Relaxed structures from a DFT study of Ti on Hf's site in a stack of orthorhombic Hf0.5Zr0.5O2 between TiN(111) electrodes with 5.6 more O per nm²

They can include metastable forms and reference structures, such as a clean host or a free molecule. Learned potentials proposed many of the starting structures, and made any amorphous part.

A periodic cell (Hf35N60O162Ti81Zr36), relaxed in r2SCAN:
374
Lattice="15.1531 0 0 0 10.5307 0 -0.4786 1.3889 25.1728" pbc="T T T"
Ti 1.715 2.513 0.031
Ti 7.695 2.542 0.018
Ti 4.668 2.582 0.021
Ti 9.181 5.111 0.037
Ti 6.154 5.216 0
Ti 12.288 5.266 0.018
Ti 1.694 7.794 0.045
Ti 7.732 7.821 0.01
Ti 10.726 7.84 0.028
Ti 4.649 7.858 0.015
Ti 9.188 10.367 0.043
Ti 3.203 5.147 0.073
Ti 3.168 10.388 0.05
N 12.246 3.477 1.006
N 1.663 0.791 1.134
N 4.681 0.808 1.124
N 7.696 0.797 1.133
N 10.715 0.796 1.103
N 13.77 0.86 1.058
N 0.178 3.457 1.079
N 6.19 3.453 1.118
N 10.742 6.041 1.078
N 1.645 6.051 1.121
N 4.686 6.093 1.145
N 7.697 6.065 1.126
N 13.777 6.108 1.121
N 0.128 8.723 1.078
N 6.199 8.716 1.111
N 12.266 8.743 1.088
N 3.186 3.419 1.168
N 9.187 3.398 1.168
N 3.172 8.683 1.173
N 9.217 8.665 1.164
Ti 0.116 1.685 2.282
Ti 3.159 1.681 2.311
Ti 6.192 1.692 2.309
Ti 9.222 1.677 2.308
Ti 12.273 1.716 2.26
Ti 1.658 4.317 2.295
Ti 4.696 4.313 2.332
Ti 7.691 4.303 2.329
Ti 10.723 4.303 2.281
Ti 13.782 4.337 2.251
Ti 0.114 6.959 2.298
Ti 3.188 6.961 2.328
Ti 6.191 6.958 2.308
Ti 9.225 6.951 2.307
Ti 12.27 6.976 2.299
Ti 1.66 9.588 2.297
Ti 4.684 9.574 2.322
Ti 7.708 9.572 2.333
Ti 10.728 9.585 2.296
Ti 13.768 9.624 2.273
N 1.643 2.569 3.538
N 10.743 2.569 3.538
N 13.769 2.585 3.513
N 0.128 5.208 3.529
N 12.257 5.209 3.519
N 1.638 7.835 3.539
N 10.747 7.839 3.544
N 13.771 7.854 3.527
N 0.124 10.478 3.533
N 12.256 10.492 3.523
N 7.708 2.546 3.575
N 4.683 2.552 3.568
N 3.167 5.199 3.56
N 6.193 5.182 3.572
N 9.22 5.184 3.556
N 4.69 7.826 3.577
N 7.712 7.818 3.575
N 6.196 10.445 3.57
N 3.169 10.462 3.558
N 9.219 10.455 3.569
Ti 1.635 0.826 4.787
Ti 4.695 0.8 4.814
Ti 7.694 0.786 4.825
Ti 10.738 0.828 4.8
Ti 13.765 0.828 4.78
Ti 3.16 3.442 4.802
Ti 6.197 3.399 4.832
Ti 9.231 3.441 4.813
Ti 0.127 3.457 4.765
Ti 12.265 3.46 4.77
Ti 1.637 6.089 4.789
Ti 4.691 6.067 4.812
Ti 7.695 6.061 4.814
Ti 10.731 6.09 4.782
Ti 13.771 6.088 4.784
Ti 0.128 8.722 4.774
Ti 3.157 8.71 4.803
Ti 6.203 8.669 4.838
Ti 9.229 8.707 4.818
Ti 12.272 8.733 4.777
N 1.638 4.341 5.95
N 12.262 6.993 5.949
N 6.183 1.637 6.03
N 0.136 1.7 5.976
N 3.162 1.712 5.956
N 9.24 1.689 5.994
N 12.256 1.733 5.965
N 4.666 4.299 5.995
N 7.706 4.272 6.026
N 13.766 4.339 5.967
N 10.74 4.351 5.961
N 6.186 6.905 6.028
N 9.242 6.948 5.977
N 0.138 6.966 5.974
N 3.163 6.983 5.965
N 1.643 9.61 5.954
N 4.669 9.565 5.996
N 10.742 9.632 5.963
N 13.755 9.617 5.979
N 7.728 9.541 6.059
Ti 1.679 2.602 7.048
Ti 3.133 5.243 7.048
Ti 12.213 5.242 7.027
Ti 10.771 7.89 7.041
Ti 7.712 2.481 7.108
Ti 4.653 2.564 7.097
Ti 10.761 2.621 7.106
Ti 13.774 2.597 7.061
Ti 6.183 5.134 7.104
Ti 0.142 5.21 7.064
Ti 9.226 5.212 7.084
Ti 7.723 7.725 7.116
Ti 4.662 7.832 7.099
Ti 1.672 7.867 7.054
Ti 13.778 7.862 7.059
Ti 6.186 10.399 7.11
Ti 0.141 10.471 7.062
Ti 3.139 10.51 7.051
Ti 9.264 10.511 7.121
Ti 12.197 10.532 7.066
O 1.624 0.869 8.324
O 3.158 3.511 8.285
O 12.334 3.571 8.289
O 1.623 6.135 8.332
O 10.743 6.166 8.272
O 3.16 8.777 8.284
O 12.313 8.803 8.296
O 10.733 0.935 8.374
O 9.238 3.427 8.369
O 4.553 0.641 8.536
O 7.544 0.638 8.54
O 13.969 0.815 8.529
O 6.324 3.238 8.52
O -0.017 3.437 8.52
O 4.549 5.915 8.524
O 7.533 5.906 8.515
O 13.978 6.079 8.543
O 6.35 8.522 8.534
O 9.343 8.546 8.503
O -0.023 8.703 8.534
Hf 0.483 1.778 9.787
Hf 13.454 4.392 9.792
Hf 0.461 7.034 9.797
Hf 13.468 9.666 9.786
Hf 5.867 1.549 9.888
Hf 8.067 4.146 9.886
Hf 5.875 6.803 9.882
Hf 8.029 9.455 9.876
Hf 3.307 4.579 10.028
Hf 10.581 7.157 10.037
Hf 3.318 9.835 10.03
Ti 10.663 1.797 10.159
O 12.075 5.744 10.607
O 1.852 3.173 10.653
O 9.249 5.69 10.731
O 1.846 8.436 10.655
O 12.139 11.021 10.661
O 4.601 3.126 10.783
O 12.04 3.191 10.832
O 4.613 8.399 10.791
O 12.025 8.466 10.796
O 9.278 10.992 10.812
O 1.926 0.626 10.864
O 7.21 2.58 10.946
O 6.656 5.175 10.883
O 1.903 5.887 10.87
O 7.216 7.825 10.949
O 6.681 10.473 10.939
O 14.532 3.181 11.143
O 14.605 11.071 11.132
O 9.518 3.215 11.214
O 14.566 5.815 11.165
O 14.511 8.439 11.159
O 9.443 8.574 11.18
O 4.445 0.662 11.268
O 4.437 5.932 11.258
Zr 10.852 9.983 12.022
Zr 13.058 1.885 12.12
Zr 3.079 2.106 12.095
Zr 10.863 4.63 12.058
Zr 3.081 7.371 12.099
Zr 0.899 4.544 12.18
Zr 13.044 7.171 12.156
Zr 0.911 9.813 12.169
O 10.671 6.767 12.26
Zr 8.442 1.664 12.388
Zr 5.479 4.324 12.418
Zr 8.465 6.986 12.416
Zr 5.462 9.603 12.447
O 1.656 3.054 13.443
O 11.824 3.161 13.391
O 12.409 5.601 13.364
O 7.08 5.749 13.412
O 2.129 5.842 13.44
O 1.65 8.326 13.45
O 6.899 8.378 13.444
O 11.908 8.512 13.401
O 12.272 10.977 13.414
O 2.111 11.099 13.448
O 6.872 3.108 13.461
O 7.028 11.006 13.453
O 4.319 2.654 13.7
O 4.334 7.923 13.7
O 9.622 10.533 13.663
O 9.663 5.178 13.754
O 14.202 2.425 13.882
O -0.185 5.046 13.943
O 14.199 7.679 13.886
O -0.243 10.344 13.881
O 9.226 2.554 14.053
O 4.715 5.232 14.09
O 9.216 7.85 14.114
O 4.686 10.503 14.114
Hf 10.941 6.841 14.548
Hf 10.913 1.582 14.622
Hf 0.718 1.553 14.708
Hf 5.827 1.623 14.739
Hf 3.031 4.231 14.659
Hf 8.11 4.228 14.715
Hf 13.257 4.158 14.657
Hf 0.724 6.818 14.706
Hf 5.854 6.878 14.723
Hf 3.016 9.491 14.675
Hf 8.109 9.524 14.72
Hf 13.242 9.476 14.673
O 12.201 5.591 15.843
O 11.861 2.947 15.901
O 11.845 8.216 15.888
O 12.197 10.847 15.925
O 1.754 2.94 15.961
O 6.791 2.986 16.009
O 2.104 5.577 15.975
O 7.14 5.615 15.965
O 1.757 8.202 15.973
O 6.802 8.258 15.995
O 2.084 10.838 15.986
O 7.135 10.892 15.983
O 9.835 6.337 16.326
O 9.822 1.06 16.372
O 4.125 3.698 16.404
O 14.248 8.948 16.428
O 4.123 8.965 16.412
O -0.295 1.028 16.457
O 4.783 1.115 16.517
O 9.156 3.718 16.458
O 14.231 3.675 16.455
O -0.278 6.303 16.459
O 4.794 6.384 16.491
O 9.147 9.018 16.48
Zr 8.198 1.943 17.25
Zr 13.202 1.921 17.218
Zr 10.837 4.589 17.15
Zr 8.231 7.2 17.239
Zr 13.208 7.208 17.172
Zr 10.82 9.839 17.218
Zr 3.116 1.951 17.286
Zr 0.729 4.561 17.261
Zr 5.753 4.586 17.269
Zr 3.13 7.21 17.276
Zr 0.721 9.827 17.295
Zr 5.756 9.844 17.265
O 12.197 5.853 18.409
O 11.828 3.217 18.458
O 7.138 5.904 18.526
O 11.856 8.48 18.461
O 12.187 11.123 18.526
O 7.143 11.155 18.535
O 1.759 3.26 18.576
O 6.813 3.273 18.582
O 2.085 5.884 18.567
O 1.777 8.525 18.584
O 6.799 8.531 18.588
O 2.074 11.162 18.585
O 14.254 2.532 18.937
O 9.781 5.201 18.857
O 14.256 7.843 18.922
O 9.199 2.55 18.98
O 4.151 2.591 19.023
O -0.312 5.192 18.977
O 4.717 5.206 18.991
O 9.217 7.832 18.956
O 4.163 7.852 19.014
O -0.307 10.448 19.029
O 4.725 10.472 18.998
O 9.794 10.45 18.958
Hf 13.159 4.269 19.694
Hf 10.897 6.901 19.714
Hf 0.703 1.67 19.822
Hf 5.817 1.669 19.775
Hf 10.847 1.659 19.767
Hf 3.088 4.299 19.842
Hf 8.213 4.309 19.791
Hf 0.695 6.925 19.77
Hf 5.822 6.932 19.781
Hf 8.175 9.541 19.803
Hf 13.166 9.522 19.759
Hf 3.129 9.551 19.841
O 12.165 5.597 20.924
O 11.84 2.975 21.035
O 11.817 8.251 21.024
O 7.101 5.577 21.079
O 7.11 10.852 21.081
O 12.196 10.925 21.132
O 1.7 2.981 21.169
O 6.763 2.982 21.188
O 2.067 5.627 21.167
O 6.801 8.213 21.21
O 1.681 8.254 21.181
O 2.119 10.876 21.174
O 14.207 3.64 21.343
O 9.699 6.241 21.268
O 9.228 3.619 21.438
O -0.354 6.348 21.409
O 4.723 6.289 21.414
O 14.162 8.968 21.424
O 9.728 11.518 21.392
O 4.749 11.562 21.428
O 4.119 3.648 21.546
O 9.218 8.877 21.471
O -0.313 11.549 21.523
O 4.13 8.881 21.552
Zr 8.196 1.928 22.242
Zr 10.815 9.816 22.227
Zr 3.148 1.929 22.271
Zr 13.269 2.063 22.338
Zr 10.84 4.68 22.29
Zr 3.128 7.115 22.315
Zr 8.227 7.085 22.291
Zr 0.601 9.801 22.267
Zr 0.457 4.701 22.364
Zr 5.688 4.685 22.391
Zr 5.689 9.925 22.394
Zr 13.262 7.254 22.516
O 11.698 6.263 23.31
O 14.053 5.48 23.611
O 11.825 3.201 23.731
O 11.835 8.778 23.727
O -0.306 3.02 23.823
O 9.536 5.331 23.776
O 7.002 5.834 23.756
O -0.273 8.401 23.817
O 7.164 11.02 23.779
O 5.707 3.2 23.909
O 1.439 5.709 23.913
O 4.206 5.72 23.862
O 5.705 8.485 23.932
O 1.208 10.914 23.932
O 4.208 10.969 23.864
O 13.302 11.164 23.886
O 8.643 2.865 23.995
O 2.716 2.981 23.979
O 8.704 8.202 23.98
O 2.7 8.285 23.967
O 10.209 10.906 23.956
Ti 13.374 4.009 25.083
Ti -0.366 6.63 25.108
Ti 13.293 9.233 25.111
Ti -0.311 11.898 25.149
Ti 10.164 3.928 25.168
Ti 5.706 11.866 25.162
Ti 11.76 11.888 25.153

A periodic cell (Hf35N60O162Ti81Zr36, net moment 1 μB), relaxed in r2SCAN:
374
Lattice="15.1531 0 0 0 10.5307 0 -0.4786 1.3889 25.1728" pbc="T T T"
Ti 1.718 2.509 0.03
Ti 7.698 2.537 0.016
Ti 4.671 2.578 0.018
Ti 9.183 5.107 0.035
Ti 6.157 5.214 -0.002
Ti 12.29 5.263 0.017
Ti 1.695 7.79 0.043
Ti 7.733 7.817 0.008
Ti 10.73 7.835 0.027
Ti 4.652 7.853 0.013
Ti 3.17 10.386 0.048
Ti 9.191 10.364 0.041
Ti 3.206 5.145 0.07
N 12.248 3.474 1.004
N 1.665 0.788 1.133
N 4.684 0.804 1.122
N 7.698 0.794 1.131
N 10.717 0.792 1.102
N 13.773 0.856 1.056
N 6.193 3.45 1.116
N 0.181 3.453 1.077
N 1.648 6.047 1.119
N 10.745 6.037 1.076
N 4.689 6.089 1.143
N 7.699 6.061 1.124
N 13.78 6.105 1.119
N 0.131 8.72 1.076
N 6.201 8.712 1.109
N 12.269 8.738 1.086
N 3.188 3.416 1.166
N 9.189 3.393 1.166
N 3.175 8.679 1.171
N 9.22 8.661 1.161
Ti 13.786 4.335 2.249
Ti 0.12 1.68 2.281
Ti 3.162 1.677 2.31
Ti 6.194 1.688 2.308
Ti 9.225 1.672 2.305
Ti 12.276 1.712 2.258
Ti 1.661 4.314 2.293
Ti 4.699 4.31 2.33
Ti 7.693 4.3 2.327
Ti 10.725 4.299 2.278
Ti 9.227 6.947 2.305
Ti 0.117 6.955 2.296
Ti 3.19 6.956 2.327
Ti 6.193 6.952 2.306
Ti 12.273 6.971 2.298
Ti 1.662 9.585 2.295
Ti 4.687 9.571 2.32
Ti 7.709 9.568 2.33
Ti 10.73 9.581 2.293
Ti 13.771 9.621 2.27
N 1.645 2.566 3.535
N 10.745 2.566 3.534
N 13.773 2.581 3.51
N 0.131 5.204 3.529
N 12.26 5.205 3.517
N 1.641 7.832 3.537
N 10.749 7.834 3.542
N 13.774 7.85 3.524
N 0.128 10.474 3.532
N 12.259 10.486 3.519
N 4.686 2.548 3.566
N 7.709 2.543 3.572
N 3.17 5.195 3.559
N 6.195 5.178 3.572
N 9.221 5.179 3.555
N 4.692 7.822 3.574
N 7.713 7.814 3.572
N 6.198 10.441 3.569
N 9.221 10.449 3.565
N 3.172 10.458 3.558
Ti 1.638 0.824 4.787
Ti 4.696 0.797 4.813
Ti 7.696 0.783 4.82
Ti 10.741 0.823 4.795
Ti 13.767 0.824 4.777
Ti 3.162 3.437 4.8
Ti 6.2 3.394 4.833
Ti 9.232 3.437 4.809
Ti 0.128 3.451 4.764
Ti 12.268 3.456 4.765
Ti 1.64 6.086 4.789
Ti 4.693 6.064 4.811
Ti 7.698 6.058 4.812
Ti 10.733 6.085 4.782
Ti 13.773 6.085 4.783
Ti 0.129 8.716 4.772
Ti 3.159 8.705 4.801
Ti 6.205 8.662 4.837
Ti 9.231 8.7 4.814
Ti 12.276 8.727 4.773
N 12.264 6.988 5.946
N 6.186 1.634 6.028
N 0.138 1.698 5.975
N 3.164 1.708 5.953
N 9.242 1.684 5.984
N 12.258 1.73 5.957
N 1.64 4.337 5.95
N 4.669 4.293 5.996
N 7.709 4.265 6.03
N 10.743 4.349 5.957
N 13.768 4.334 5.966
N 6.189 6.901 6.026
N 9.244 6.943 5.975
N 0.14 6.964 5.973
N 3.165 6.978 5.962
N 1.643 9.606 5.955
N 4.672 9.559 5.996
N 10.744 9.626 5.96
N 13.759 9.61 5.976
N 7.729 9.533 6.056
Ti 1.685 2.595 7.048
Ti 3.136 5.24 7.048
Ti 12.216 5.239 7.027
Ti 10.773 7.883 7.037
Ti 7.717 2.465 7.112
Ti 4.653 2.554 7.097
Ti 10.759 2.617 7.085
Ti 13.773 2.588 7.059
Ti 6.187 5.133 7.103
Ti 0.143 5.21 7.062
Ti 9.229 5.21 7.086
Ti 7.723 7.714 7.117
Ti 4.664 7.825 7.099
Ti 1.677 7.86 7.053
Ti 13.778 7.855 7.06
Ti 6.191 10.395 7.11
Ti 0.141 10.47 7.061
Ti 3.142 10.509 7.05
Ti 9.261 10.51 7.113
Ti 12.203 10.527 7.059
O 1.623 0.866 8.325
O 10.739 0.925 8.339
O 3.16 3.509 8.284
O 12.331 3.559 8.291
O 1.623 6.132 8.333
O 10.745 6.164 8.271
O 3.161 8.775 8.283
O 12.313 8.8 8.297
O 9.253 3.405 8.385
O 4.554 0.642 8.53
O 7.564 0.635 8.531
O 13.962 0.812 8.526
O 6.326 3.235 8.514
O -0.021 3.435 8.516
O 4.552 5.914 8.523
O 7.54 5.902 8.511
O 13.976 6.078 8.537
O 6.345 8.515 8.521
O 9.344 8.542 8.504
O -0.025 8.702 8.528
Hf 0.48 1.781 9.788
Hf 13.449 4.396 9.794
Hf 0.461 7.038 9.795
Hf 13.456 9.676 9.792
Hf 5.863 1.555 9.888
Hf 8.074 4.148 9.893
Hf 5.878 6.808 9.88
Hf 8.048 9.468 9.886
Hf 3.308 4.582 10.027
Hf 10.585 7.166 10.033
Hf 3.316 9.838 10.028
Ti 10.648 1.841 10.097
O 12.079 5.764 10.605
O 1.851 3.176 10.65
O 9.252 5.711 10.723
O 1.843 8.44 10.653
O 12.128 11.02 10.68
O 4.604 3.13 10.781
O 12.039 3.228 10.849
O 4.611 8.399 10.786
O 12.022 8.479 10.805
O 9.275 10.984 10.837
O 1.922 0.629 10.864
O 7.218 2.571 10.937
O 6.659 5.175 10.882
O 1.904 5.892 10.869
O 7.223 7.829 10.942
O 6.658 10.458 10.911
O 14.529 3.179 11.136
O 14.601 11.072 11.129
O 9.503 3.255 11.245
O 14.567 5.816 11.161
O 14.507 8.44 11.151
O 9.45 8.575 11.188
O 4.439 0.668 11.268
O 4.439 5.935 11.257
Zr 10.85 9.994 12.037
Zr 13.041 1.893 12.116
Zr 3.078 2.11 12.094
Zr 10.867 4.641 12.063
Zr 3.081 7.375 12.096
Zr 0.899 4.547 12.179
Zr 13.043 7.178 12.158
Zr 0.909 9.817 12.169
O 10.674 6.772 12.267
Zr 8.466 1.678 12.389
Zr 5.479 4.329 12.418
Zr 8.467 6.989 12.415
Zr 5.462 9.605 12.44
O 1.656 3.058 13.442
O 11.822 3.169 13.4
O 12.414 5.608 13.367
O 2.129 5.845 13.438
O 7.08 5.753 13.41
O 1.651 8.33 13.447
O 6.898 8.38 13.437
O 11.906 8.516 13.406
O 7.033 11.008 13.435
O 12.281 10.977 13.417
O 2.111 11.103 13.446
O 6.875 3.115 13.456
O 4.32 2.658 13.698
O 4.333 7.927 13.699
O 9.628 10.528 13.684
O 9.666 5.181 13.762
O 14.201 2.429 13.878
O -0.183 5.051 13.941
O 14.201 7.685 13.883
O -0.239 10.346 13.884
O 9.221 2.554 14.08
O 4.716 5.236 14.091
O 9.212 7.85 14.116
O 4.69 10.506 14.111
Hf 10.915 1.586 14.622
Hf 10.94 6.846 14.552
Hf 0.716 1.558 14.705
Hf 5.835 1.625 14.727
Hf 3.031 4.235 14.658
Hf 8.109 4.233 14.716
Hf 13.258 4.161 14.659
Hf 0.724 6.823 14.705
Hf 5.854 6.883 14.72
Hf 3.018 9.496 14.672
Hf 8.106 9.527 14.715
Hf 13.243 9.481 14.676
O 12.202 5.595 15.845
O 11.862 2.953 15.905
O 11.846 8.22 15.89
O 12.199 10.851 15.927
O 1.754 2.944 15.959
O 6.788 2.993 16.004
O 2.105 5.583 15.973
O 7.141 5.624 15.963
O 1.758 8.208 15.97
O 6.799 8.265 15.991
O 2.086 10.843 15.984
O 7.139 10.9 15.975
O 9.838 6.344 16.332
O 9.829 1.068 16.387
O 4.122 3.704 16.406
O 4.123 8.97 16.411
O 14.249 8.95 16.431
O -0.294 1.032 16.456
O 4.787 1.121 16.51
O 9.15 3.729 16.469
O 14.233 3.677 16.455
O -0.277 6.306 16.458
O 4.795 6.39 16.491
O 9.144 9.024 16.48
Zr 8.198 1.95 17.245
Zr 13.201 1.924 17.218
Zr 10.838 4.593 17.152
Zr 8.229 7.206 17.236
Zr 13.209 7.211 17.173
Zr 10.819 9.843 17.218
Zr 3.118 1.954 17.282
Zr 0.731 4.564 17.259
Zr 5.754 4.589 17.265
Zr 3.13 7.214 17.273
Zr 0.723 9.832 17.292
Zr 5.758 9.851 17.259
O 12.198 5.855 18.41
O 11.828 3.219 18.46
O 7.14 5.905 18.523
O 11.856 8.482 18.462
O 12.189 11.125 18.527
O 7.145 11.155 18.53
O 1.76 3.261 18.574
O 6.812 3.275 18.579
O 2.087 5.886 18.566
O 1.777 8.527 18.582
O 6.797 8.533 18.583
O 2.076 11.165 18.583
O 14.254 2.534 18.939
O 9.786 5.2 18.865
O 14.255 7.844 18.924
O 9.196 2.549 18.984
O 4.151 2.592 19.023
O -0.311 5.193 18.976
O 4.719 5.208 18.991
O 9.215 7.832 18.957
O 4.162 7.853 19.014
O 9.798 10.448 18.966
O -0.306 10.45 19.028
O 4.726 10.474 18.994
Hf 13.16 4.271 19.694
Hf 10.897 6.904 19.714
Hf 0.704 1.672 19.819
Hf 5.818 1.671 19.771
Hf 10.846 1.661 19.767
Hf 3.089 4.3 19.839
Hf 8.212 4.309 19.788
Hf 0.696 6.927 19.768
Hf 5.822 6.933 19.777
Hf 8.174 9.542 19.8
Hf 13.167 9.524 19.758
Hf 3.13 9.553 19.838
O 12.168 5.601 20.926
O 11.84 2.978 21.036
O 11.817 8.253 21.025
O 7.103 5.581 21.076
O 7.111 10.856 21.078
O 12.198 10.928 21.132
O 1.7 2.983 21.167
O 6.763 2.985 21.184
O 2.07 5.629 21.166
O 6.802 8.217 21.205
O 1.682 8.256 21.179
O 2.121 10.878 21.173
O 14.207 3.642 21.344
O 9.704 6.247 21.274
O 9.226 3.624 21.439
O -0.351 6.349 21.408
O 4.727 6.292 21.414
O 14.162 8.969 21.423
O 9.732 11.523 21.397
O 4.751 11.564 21.425
O 4.12 3.651 21.545
O 4.131 8.885 21.55
O 9.216 8.883 21.471
O -0.311 11.551 21.522
Zr 8.196 1.932 22.239
Zr 10.816 9.817 22.226
Zr 3.15 1.931 22.267
Zr 13.27 2.063 22.337
Zr 10.841 4.681 22.288
Zr 3.131 7.118 22.311
Zr 8.226 7.091 22.287
Zr 0.602 9.803 22.265
Zr 0.459 4.702 22.362
Zr 5.69 4.686 22.388
Zr 5.69 9.927 22.392
Zr 13.262 7.253 22.512
O 11.701 6.261 23.31
O 14.054 5.479 23.61
O 11.828 3.198 23.731
O 11.837 8.775 23.726
O -0.303 3.018 23.821
O 9.542 5.326 23.781
O 7.007 5.833 23.755
O -0.271 8.399 23.815
O 7.166 11.018 23.777
O 5.71 3.198 23.906
O 1.44 5.704 23.914
O 4.21 5.718 23.86
O 5.707 8.483 23.928
O 1.21 10.911 23.932
O 4.211 10.967 23.862
O 13.305 11.162 23.885
O 8.646 2.862 23.994
O 2.719 2.978 23.977
O 8.708 8.199 23.978
O 2.702 8.282 23.966
O 10.212 10.902 23.957
Ti 13.377 4.005 25.082
Ti -0.363 6.628 25.105
Ti 13.296 9.228 25.109
Ti -0.308 11.895 25.146
Ti 10.168 3.924 25.166
Ti 5.708 11.863 25.159
Ti 11.763 11.885 25.152
